Relaxed crystal structures

Cu2CdGeS4 (Pmn21), relaxed in r2SCAN:
{"group": "Pmn2_1", "cell": {"a": 7.695, "b": 6.536, "c": 6.291}, "sites": [["Cu", "4b", 0.249, 0.1719, 0], ["Cd", "2a", 0, 0.3423, 0.498], ["Ge", "2a", 0, 0.6772, 0.9955], ["S", "2a", 0, 0.3445, 0.9023], ["S", "2a", 0, 0.7046, 0.3525], ["S", "4b", 0.2306, 0.8449, 0.8627]]}

Cu2CdGeS4 (Pmn21), relaxed in r2SCANh:
{"group": "Pmn2_1", "cell": {"a": 7.7, "b": 6.536, "c": 6.29}, "sites": [["Cu", "4b", 0.2491, 0.1731, 0], ["Cd", "2a", 0, 0.3425, 0.4976], ["Ge", "2a", 0, 0.6778, 0.9959], ["S", "2a", 0, 0.3481, 0.9018], ["S", "2a", 0, 0.7036, 0.3504], ["S", "4b", 0.2296, 0.8435, 0.8644]]}

SrCu2GeS4 (P3221), relaxed in r2SCAN:
{"group": "P3_221", "cell": {"a": 6.138, "c": 15.204}, "sites": [["Sr", "3a", 0.4452, 0, "2/3"], ["Cu", "6c", 0.0751, 0.4238, 0.5782], ["Ge", "3b", 0.2855, 0, "1/6"], ["S", "6c", 0.0373, 0.5283, 0.9481], ["S", "6c", 0.1025, 0.7673, 0.5022]]}

BaGa2GeS6 (P1), relaxed in r2SCAN:
{"group": "P1", "cell": {"a": 6.248, "b": 6.291, "c": 6.386, "alpha": 99.6, "beta": 102.29, "gamma": 99.19}, "sites": [["Ba", "1a", 0, 0, 0], ["Ga", "1a", 0.2011, 0.4752, 0.5889], ["Ga", "1a", 0.4645, 0.6122, 0.1754], ["Ge", "1a", 0.617, 0.1881, 0.4492], ["S", "1a", 0.1288, 0.5599, 0.2548], ["S", "1a", 0.2929, 0.1349, 0.5396], ["S", "1a", 0.4261, 0.7432, 0.863], ["S", "1a", 0.5652, 0.276, 0.1227], ["S", "1a", 0.7473, 0.8774, 0.4167], ["S", "1a", 0.8823, 0.4134, 0.718]]}

BaGa2GeS6 (P3), relaxed in r2SCAN:
{"group": "P3", "cell": {"a": 9.697, "c": 8.74}, "sites": [["Ba", "1a", 0, 0, 0], ["Ba", "1c", "2/3", "1/3", 0.357], ["Ba", "1b", "1/3", "2/3", 0.7019], ["Ge", "3d", 0.7685, 0.8119, 0.4403], ["Ga", "3d", 0.4394, 0.154, 0.7691], ["Ga", "3d", 0.1011, 0.4753, 0.0943], ["S", "3d", 0.8125, 0.043, 0.336], ["S", "3d", 0.4784, 0.3833, 0.6651], ["S", "3d", 0.1377, 0.7094, 1.0044], ["S", "3d", 0.7479, 0.8069, 0.6909], ["S", "3d", 0.4019, 0.1363, 0.0256], ["S", "3d", 0.0792, 0.463, 0.3601]]}

Tl4GeS4 (Cc), relaxed in r2SCAN:
{"group": "Cc", "cell": {"a": 12.747, "b": 11.414, "c": 7.724, "beta": 113}, "sites": [["Tl", "4a", 0, 0.0004, 0], ["Tl", "4a", 0.0964, 0.2846, 0.9668], ["Tl", "4a", 0.1666, 0.3697, 0.4956], ["Tl", "4a", 0.3085, 0.113, 0.4202], ["Ge", "4a", 0.3797, 0.2091, 0.9498], ["S", "4a", 0.2103, 0.142, 0.7594], ["S", "4a", 0.3549, 0.3505, 0.1274], ["S", "4a", 0.4651, 0.28, 0.7708], ["S", "4a", 0.4821, 0.0625, 0.1284]]}

Cu6Cd3SnGe2S12 (I-42m), relaxed in r2SCAN:
{"group": "I-42m", "cell": {"a": 5.52, "c": 31.874}, "sites": [["Sn", "2a", 0, 0, 0], ["Ge", "4e", 0, 0, 0.332], ["Cd", "2b", 0, 0, 0.5], ["Cd", "4e", 0, 0, 0.169], ["Cu", "4d", 0, 0.5, 0.25], ["Cu", "8h", 0, 0.5, 0.0868], ["S", "8i", 0.241, 0.241, 0.0483], ["S", "8i", 0.2288, 0.2288, 0.3753], ["S", "8i", 0.2259, 0.2259, 0.7122]]}
